Relaxed crystal structures

Ta26CuC27 (Fm-3m), no spin, relaxed in r2SCAN:
{"group": "Fm-3m", "cell": {"a": 13.383}, "sites": [["Cu", "4a", 0, 0, 0], ["Ta", "48h", 0, 0.1641, 0.1641], ["Ta", "24e", 0.3381, 0, 0], ["Ta", "32f", 0.3345, 0.3345, 0.3345], ["C", "4b", 0.5, 0.5, 0.5], ["C", "24e", 0.1693, 0, 0], ["C", "32f", 0.1672, 0.1672, 0.1672], ["C", "48i", 0.5, 0.3326, 0.3326]]}

TaC (Fm-3m), no spin, relaxed in r2SCAN:
{"group": "Fm-3m", "cell": {"a": 4.462}, "sites": [["Ta", "4a", 0, 0, 0], ["C", "4b", 0.5, 0.5, 0.5]]}

TiTaC2 (I41/amd), relaxed in r2SCAN:
{"group": "I4_1/amd", "origin": 1, "cell": {"a": 4.397, "c": 8.809}, "sites": [["Ti", "4a", 0, 0, 0], ["Ta", "4b", 0, 0, 0.5], ["C", "8e", 0, 0, 0.2483]]}

Ti2TaB6 (P6/mmm), relaxed in r2SCAN:
{"group": "P6/mmm", "cell": {"a": 5.281, "c": 3.247}, "sites": [["Ta", "1a", 0, 0, 0], ["Ti", "2c", "1/3", "2/3", 0], ["B", "6k", 0.3356, 0, 0.5]]}

TiTa2C3 (Immm), relaxed in r2SCAN:
{"group": "Immm", "cell": {"a": 3.129, "b": 9.382, "c": 4.416}, "sites": [["Ti", "2a", 0, 0, 0], ["Ta", "4g", 0, 0.3353, 0], ["C", "2c", 0.5, 0.5, 0], ["C", "4h", 0, 0.3354, 0.5]]}

Ti2TaMoC4 (I-4m2), relaxed in r2SCAN:
{"group": "I-4m2", "cell": {"a": 4.361, "c": 8.751}, "sites": [["Ti", "2a", 0, 0, 0], ["Ti", "2c", 0, 0.5, 0.25], ["Ta", "2b", 0, 0, 0.5], ["Mo", "2d", 0, 0.5, 0.75], ["C", "4e", 0, 0, 0.2478], ["C", "4f", 0, 0.5, 0.4947]]}

Ti2TaMoC4 (P63/mmc), relaxed in r2SCAN:
{"group": "P6_3/mmc", "cell": {"a": 3.06, "c": 20.455}, "sites": [["Ta", "2a", 0, 0, 0], ["Ti", "4f", "2/3", "1/3", 0.1255], ["Mo", "2c", "1/3", "2/3", 0.25], ["C", "4f", "1/3", "2/3", 0.0644], ["C", "4e", 0, 0, 0.1875]]}

TiTaCN (P63mc), relaxed in r2SCAN:
{"group": "P6_3mc", "cell": {"a": 3.031, "c": 10.352}, "sites": [["Ti", "2a", 0, 0, 0], ["Ta", "2b", "1/3", "2/3", 0.242], ["C", "2b", "2/3", "1/3", 0.1139], ["N", "2b", "2/3", "1/3", 0.3768]]}

Ti16Ta16CuC15N16 (R3m), no spin, relaxed in r2SCAN:
{"group": "R3m", "cell": {"a": 12.38, "c": 15.235}, "sites": [["Ti", "3a", 0, 0, 0], ["Ti", "9b", 0.2417, 0.7583, 0.0094], ["Ti", "9b", 0.4994, 0.5006, -0.0007], ["Ti", "9b", 0.7496, 0.2504, 0.0003], ["Ti", "18c", 0.2503, 0.0025, -0.0005], ["Ta", "3a", 0, 0, 0.5074], ["Ta", "9b", 0.2503, 0.7497, 0.507], ["Ta", "9b", 0.5005, 0.4995, 0.5082], ["Ta", "9b", 0.7548, 0.2452, 0.5004], ["Ta", "18c", 0.2491, -0.0017, 0.5082], ["Cu", "3a", 0, 0, 0.2642], ["C", "9b", 0.2501, 0.7499, 0.2564], ["C", "9b", 0.4999, 0.5001, 0.2562], ["C", "9b", 0.7499, 0.2501, 0.2557], ["C", "18c", 0.2504, 0.0003, 0.2564], ["N", "3a", 0, 0, 0.7538], ["N", "9b", 0.2494, 0.7506, 0.7527], ["N", "9b", 0.4995, 0.5005, 0.7533], ["N", "9b", 0.7508, 0.2492, 0.7548], ["N", "18c", 0.2495, -0.0001, 0.7544]]}

Ti2TaC2N (P63/mmc), relaxed in r2SCAN:
{"group": "P6_3/mmc", "cell": {"a": 3.061, "c": 15.139}, "sites": [["N", "2a", 0, 0, 0], ["Ti", "4f", "1/3", "2/3", 0.0848], ["C", "4f", "2/3", "1/3", 0.1603], ["Ta", "2b", 0, 0, 0.25]]}

HfTiTaC2N (P63mc), relaxed in r2SCAN:
{"group": "P6_3mc", "cell": {"a": 3.143, "c": 15.43}, "sites": [["N", "2a", 0, 0, 0], ["Ti", "2b", "1/3", "2/3", 0.0862], ["C", "2b", "2/3", "1/3", 0.1569], ["Ta", "2a", 0, 0, 0.2432], ["C", "2b", "2/3", "1/3", 0.3299], ["Hf", "2b", "1/3", "2/3", 0.4126]]}

Ti2TaC2N (P-3m1), relaxed in r2SCAN:
{"group": "P-3m1", "cell": {"a": 3.075, "c": 7.522}, "sites": [["N", "1a", 0, 0, 0], ["Ti", "2d", "1/3", "2/3", 0.1657], ["C", "2d", "2/3", "1/3", 0.3257], ["Ta", "1b", 0, 0, 0.5]]}

Ti2TaC2N (P63/mmc), relaxed in r2SCAN:
{"group": "P6_3/mmc", "cell": {"a": 3.07, "c": 30.16}, "sites": [["Ta", "2a", 0, 0, 0], ["C", "4f", "1/3", "2/3", 0.0438], ["Ti", "4f", "2/3", "1/3", 0.0827], ["N", "4e", 0, 0, 0.1248], ["Ti", "4f", "1/3", "2/3", 0.1671], ["C", "4f", "2/3", "1/3", 0.2051], ["Ta", "2b", 0, 0, 0.25]]}
